Relaxed structures: Pnma CaMnO3(100) on P21/m ZrS3(001)

1 cell of CaMnO3(100) on 2 of ZrS3(001), with [001] along [100]; the film is strained by −1.8% and −1.9% in the plane and +1.4% along its normal. The learned potential PET-MAD placed the film on the substrate, for up to three pairs of terminations. DFT then relaxed up to 6 Å on each side of the interface, with the rest of the substrate held and the rest of the film rigid, and the same atoms of each slab alone.

The interface (18 Ca, 18 Mn, 54 O, 36 S and 12 Zr atoms), relaxed in r2SCAN+rVV10:
138
Lattice="0 5.1429 0 -7.2734 0 0 0 0 64" pbc="T T F"
S -6.364 5.057 7.146
S -2.727 5.057 7.146
S -6.37 1.978 7.152
S -2.734 1.978 7.152
Zr -4.548 0.947 8.721
Zr -0.911 0.947 8.721
S -4.546 3.519 9.634
S -0.909 3.519 9.634
S -6.365 0.942 10.585
S -2.728 0.942 10.585
Zr -6.364 3.515 11.497
Zr -2.728 3.515 11.497
S -4.546 2.474 13.057
S -0.909 2.474 13.057
S -4.546 4.537 13.076
S -0.909 4.537 13.076
S -6.364 1.086 16.096
S -2.728 1.086 16.096
S -6.364 3.149 16.116
S -2.728 3.149 16.116
Zr -4.546 2.108 17.676
Zr -0.909 2.108 17.676
S -4.546 4.681 18.573
S -0.909 4.681 18.573
S -6.364 2.108 19.546
S -2.728 2.108 19.546
Zr -6.364 4.681 20.443
Zr -2.728 4.681 20.443
S -4.546 0.56 22.023
S -0.909 0.56 22.023
S -4.546 3.64 22.003
S -0.909 3.64 22.003
S -6.364 2.251 25.043
S -2.728 2.251 25.043
S -6.364 4.315 25.063
S -2.728 4.315 25.063
Zr -4.546 3.274 26.622
Zr -0.909 3.274 26.622
S -4.546 0.698 27.53
S -0.91 0.701 27.52
S -6.366 3.281 28.496
S -2.726 3.281 28.496
Zr -6.378 0.708 29.4
Zr -2.715 0.707 29.4
S -4.547 1.818 30.867
S -0.91 1.802 30.878
S -4.546 4.899 31.084
S -0.909 4.881 31.052
O -6.506 2.869 33.36
O -2.595 2.87 33.36
Ca -4.551 3.896 34.029
O -0.914 1.027 34.226
Mn -6.424 1.519 34.427
O -4.55 1.524 34.354
Mn -2.677 1.52 34.426
Ca -0.914 3.918 34.549
O -6.129 4.917 35.44
O -2.972 4.916 35.441
O -6.625 2.339 35.99
O -2.476 2.339 35.99
Ca -4.551 1.239 36.762
O -0.914 4.25 36.941
Mn -6.361 3.934 37.012
Mn -2.741 3.934 37.011
O -4.551 3.542 37.094
Ca -0.914 1.375 37.345
O -6.103 0.265 38.145
O -2.998 0.264 38.146
O -6.634 2.838 38.596
O -2.47 2.837 38.595
Ca -4.549 3.957 39.476
O -0.915 0.985 39.648
Mn -6.37 1.337 39.712
Mn -2.733 1.338 39.712
O -4.551 1.69 39.773
Ca -0.917 3.862 39.947
O -6.124 4.995 40.839
O -2.997 4.991 40.839
O -6.635 2.42 41.26
O -2.487 2.425 41.26
Ca -4.553 1.289 42.154
O -0.914 4.261 42.328
O -4.551 3.556 42.449
Mn -6.369 3.909 42.389
Mn -2.733 3.908 42.39
Ca -0.912 1.386 42.625
O -2.979 0.25 43.516
O -6.104 0.255 43.518
O -6.615 2.821 43.938
O -2.469 2.827 43.939
Ca -4.549 3.957 44.832
O -0.915 0.985 45.003
Mn -6.37 1.337 45.068
Mn -2.733 1.338 45.068
O -4.551 1.69 45.128
Ca -0.917 3.862 45.303
O -6.124 4.995 46.194
O -2.997 4.991 46.194
O -6.635 2.42 46.615
O -2.487 2.425 46.615
Ca -4.553 1.289 47.51
Mn -6.369 3.909 47.745
Mn -2.733 3.908 47.745
O -0.914 4.261 47.684
O -4.551 3.556 47.804
Ca -0.912 1.386 47.981
O -2.979 0.25 48.872
O -6.104 0.255 48.873
O -6.615 2.821 49.294
O -2.469 2.827 49.294
Ca -4.549 3.957 50.187
O -0.915 0.985 50.358
Mn -6.37 1.337 50.423
Mn -2.733 1.338 50.423
O -4.551 1.69 50.484
Ca -0.917 3.862 50.658
O -6.11 4.989 51.542
O -2.992 4.99 51.543
O -6.62 2.434 51.977
O -2.484 2.435 51.977
Ca -4.552 1.316 52.807
O -0.915 4.275 53.043
Mn -6.363 3.917 53.126
Mn -2.741 3.917 53.127
O -4.551 3.575 53.218
Ca -0.915 1.448 53.357
O -6.143 0.34 54.127
O -2.96 0.341 54.128
O -6.62 2.895 54.741
O -2.484 2.895 54.741
Mn -6.314 1.251 55.696
Mn -2.79 1.251 55.697
Ca -4.552 4.016 55.731
O -0.916 1.338 55.925
O -4.552 1.809 55.927
Ca -0.915 3.988 56.251
O -6.256 5.046 56.811
O -2.848 5.045 56.812

The strained slab of Pnma CaMnO3(100) alone (18 Ca, 18 Mn and 54 O atoms), relaxed in r2SCAN+rVV10:
90
Lattice="0 5.1429 0 -7.2734 0 0 0 0 38.4" pbc="T T F"
O -6.497 2.947 7.497
O -2.605 2.952 7.498
Ca -4.551 3.945 8.215
O -0.915 1.088 8.339
Mn -6.429 1.586 8.545
O -4.55 1.561 8.467
Mn -2.673 1.589 8.543
Ca -0.914 3.979 8.687
O -6.139 4.982 9.579
O -2.965 4.981 9.582
O -6.624 2.397 10.116
O -2.478 2.397 10.116
Ca -4.55 1.292 10.883
Mn -6.363 3.992 11.145
Mn -2.739 3.992 11.144
O -0.914 4.304 11.077
O -4.552 3.599 11.214
Ca -0.915 1.431 11.472
O -6.101 0.323 12.277
O -3.001 0.323 12.278
O -6.634 2.897 12.725
O -2.47 2.896 12.724
Ca -4.549 4.021 13.606
O -0.915 1.049 13.778
Mn -6.37 1.401 13.843
Mn -2.733 1.402 13.842
O -4.551 1.754 13.903
Ca -0.917 3.926 14.077
O -6.124 5.058 14.969
O -2.997 5.055 14.969
O -6.635 2.483 15.39
O -2.487 2.489 15.39
Ca -4.553 1.352 16.284
Mn -6.37 3.973 16.519
Mn -2.734 3.972 16.52
O -0.915 4.325 16.458
O -4.551 3.62 16.579
Ca -0.912 1.45 16.755
O -6.104 0.318 17.648
O -2.979 0.314 17.646
O -6.615 2.885 18.068
O -2.469 2.891 18.069
Ca -4.549 4.021 18.962
O -0.915 1.049 19.133
Mn -6.37 1.401 19.198
Mn -2.733 1.402 19.198
O -4.551 1.754 19.258
Ca -0.917 3.926 19.433
O -6.124 5.058 20.325
O -2.997 5.055 20.325
O -6.635 2.483 20.745
O -2.487 2.489 20.745
Ca -4.553 1.352 21.64
O -0.915 4.325 21.814
O -4.551 3.62 21.934
Mn -6.37 3.973 21.875
Mn -2.734 3.972 21.875
Ca -0.912 1.45 22.111
O -6.104 0.318 23.003
O -2.979 0.314 23.002
O -6.615 2.885 23.424
O -2.469 2.891 23.424
Ca -4.549 4.021 24.317
O -0.915 1.049 24.489
Mn -6.37 1.401 24.554
Mn -2.733 1.402 24.553
O -4.551 1.754 24.614
Ca -0.917 3.926 24.788
O -6.11 5.052 25.672
O -2.992 5.054 25.673
O -6.62 2.498 26.108
O -2.484 2.499 26.107
Ca -4.552 1.38 26.938
O -0.915 4.339 27.174
O -4.551 3.639 27.348
Mn -6.363 3.981 27.256
Mn -2.741 3.98 27.257
Ca -0.916 1.512 27.487
O -6.143 0.404 28.257
O -2.96 0.404 28.258
O -6.62 2.958 28.871
O -2.484 2.958 28.872
Mn -6.314 1.314 29.826
Mn -2.79 1.315 29.827
Ca -4.552 4.08 29.861
O -0.916 1.402 30.055
O -4.552 1.873 30.057
Ca -0.915 4.052 30.381
O -6.256 5.109 30.941
O -2.848 5.109 30.943
